Relaxed structures: GaN/Al0.375Ga0.625N on Al0.375Ga0.625N(10−10)

Each layer is strained to the substrate's lattice, and an alloy is one quasirandom cell.

Bulk GaN, strained in its (10-10) plane (GaN), relaxed in r2SCAN+rVV10:
{"group": "Cmc2_1", "cell": {"a": 3.152, "b": 5.555, "c": 5.102}, "sites": [["Ga", "4a", 0, 0.3341, 0.2479], ["N", "4a", 0, 0.335, 0.6271]]}

Bulk Al0.375Ga0.625N, strained in its (10-10) plane (6 Al, 10 Ga and 16 N atoms), relaxed in r2SCAN+rVV10:
32
Lattice="10.204 0 0 0 6.304 0 0 -3.152 5.4582" pbc="T T T"
N 0.617 1.538 0.928
Ga 3.808 1.571 0.914
N 5.749 1.578 0.913
Al 8.928 1.573 0.911
Ga 3.82 4.733 0.911
N 5.771 4.727 0.872
Al 8.916 4.732 0.904
N 0.608 4.766 0.925
Al 1.255 -0.002 1.816
Ga 6.383 -0.001 1.823
N 8.329 0.001 1.781
Ga 1.233 3.154 1.82
N 3.18 3.155 1.822
Ga 6.405 3.153 1.817
N 8.367 3.152 1.816
N 3.157 -0.003 1.859
N 0.66 0.002 3.6
Al 3.815 0.002 3.633
Ga 8.923 0.005 3.639
N 0.586 3.149 3.645
Ga 3.831 3.149 3.639
Al 8.903 3.146 3.644
N 5.72 0.036 3.656
N 5.782 3.118 3.655
Ga 1.26 -1.58 4.549
Ga 6.38 -1.57 4.546
N 3.214 -1.544 4.527
N 3.208 1.543 4.53
Al 6.379 1.571 4.547
N 8.334 -1.606 4.57
Ga 1.261 1.579 4.551
N 8.278 1.606 4.569

A superlattice of the two layers (12 Al, 52 Ga and 64 N atoms), relaxed in r2SCAN:
128
Lattice="10.204 0 0 0 6.304 0 0 0 22.0256" pbc="T T T"
N 0.655 1.579 0.926
Ga 3.818 1.58 0.926
N 5.754 1.576 0.931
Ga 8.921 1.573 0.917
N 0.645 4.725 0.922
Ga 3.829 4.724 0.92
N 5.774 4.728 0.877
Ga 8.91 4.731 0.907
N 8.307 0 1.862
Ga 1.268 3.155 1.861
N 3.206 3.156 1.866
Ga 6.371 3.158 1.852
N 8.307 3.153 1.854
Ga 1.267 6.301 1.856
N 3.206 6.3 1.854
Ga 6.371 6.298 1.851
N 0.655 0 3.696
Ga 8.924 -0.001 3.701
N 0.653 3.152 3.698
Ga 3.822 3.153 3.703
N 5.758 3.155 3.692
Ga 8.922 3.153 3.698
Ga 3.82 6.303 3.697
N 5.756 6.301 3.69
Ga 1.269 1.576 4.634
N 3.205 1.575 4.636
Ga 6.373 1.576 4.627
N 8.308 1.576 4.642
Ga 1.268 4.728 4.636
N 3.204 4.729 4.638
Ga 6.373 4.729 4.633
N 8.309 4.728 4.644
N 0.654 1.577 6.473
Ga 3.821 1.576 6.475
N 5.757 1.576 6.467
Ga 8.922 1.576 6.485
N 0.654 4.727 6.474
Ga 3.82 4.728 6.476
N 5.756 4.728 6.47
Ga 8.923 4.728 6.486
Ga 1.269 0 7.409
N 3.205 0 7.411
Ga 6.372 0 7.406
N 8.307 0 7.43
Ga 1.269 3.152 7.415
N 3.206 3.152 7.415
Ga 6.372 3.152 7.407
N 8.308 3.152 7.43
N 0.65 -0.001 9.242
Ga 3.821 0 9.248
N 5.76 3.153 9.246
N 5.76 6.303 9.245
Ga 8.919 -0.001 9.275
N 0.653 3.152 9.255
Ga 3.82 3.152 9.255
Ga 8.92 3.152 9.274
Ga 1.259 1.571 10.19
N 3.197 1.573 10.183
Ga 6.381 1.576 10.178
N 8.322 1.578 10.238
Ga 1.26 4.733 10.191
N 3.199 4.731 10.185
Ga 6.38 4.728 10.184
N 8.322 4.726 10.241
N 0.611 1.534 12.028
Ga 3.806 1.567 12.02
N 5.747 1.577 12.007
Al 8.925 1.575 12.024
Ga 3.806 4.737 12.023
N 5.749 4.727 12.019
Al 8.925 4.729 12.027
N 0.612 4.77 12.03
Al 1.253 0.001 12.924
Ga 6.379 0.005 12.935
N 8.326 0.001 12.887
Ga 6.401 3.148 12.927
Ga 1.229 3.151 12.924
N 3.174 3.151 12.926
N 8.364 3.151 12.93
N 3.15 0.001 12.974
N 0.654 0.002 14.707
Al 3.81 0.004 14.744
Ga 8.917 0.005 14.746
Ga 3.825 3.148 14.746
N 5.715 0.039 14.768
N 0.581 3.149 14.751
N 5.776 3.114 14.765
Al 8.898 3.145 14.754
N 3.203 1.544 15.641
N 3.21 4.76 15.636
Ga 1.257 1.578 15.659
Al 6.373 1.571 15.66
N 8.272 1.605 15.675
Ga 1.256 4.725 15.655
Ga 6.373 4.733 15.655
N 8.328 4.698 15.674
N 5.766 1.575 17.442
N 0.602 1.614 17.491
Ga 3.814 1.58 17.481
Al 8.911 1.579 17.464
N 0.612 4.69 17.493
Ga 3.802 4.724 17.484
N 5.744 4.73 17.481
Al 8.923 4.725 17.469
N 8.323 3.153 18.333
Ga 1.226 0.002 18.389
N 3.173 0.003 18.394
Ga 6.398 0.001 18.388
Al 1.25 3.15 18.379
N 3.15 3.149 18.428
Ga 6.377 3.151 18.392
N 8.363 6.303 18.37
N 0.655 3.153 20.162
Al 3.811 3.155 20.201
N 5.711 3.188 20.225
Ga 8.918 3.157 20.187
N 0.583 6.301 20.221
Ga 3.825 6.302 20.213
N 5.772 6.271 20.226
Al 8.901 6.298 20.192
N 8.313 1.545 21.09
Ga 1.265 1.578 21.113
N 3.217 1.612 21.103
Ga 6.366 1.583 21.121
Ga 1.266 4.725 21.114
N 3.21 4.692 21.104
Al 6.365 4.723 21.115
N 8.257 4.759 21.087
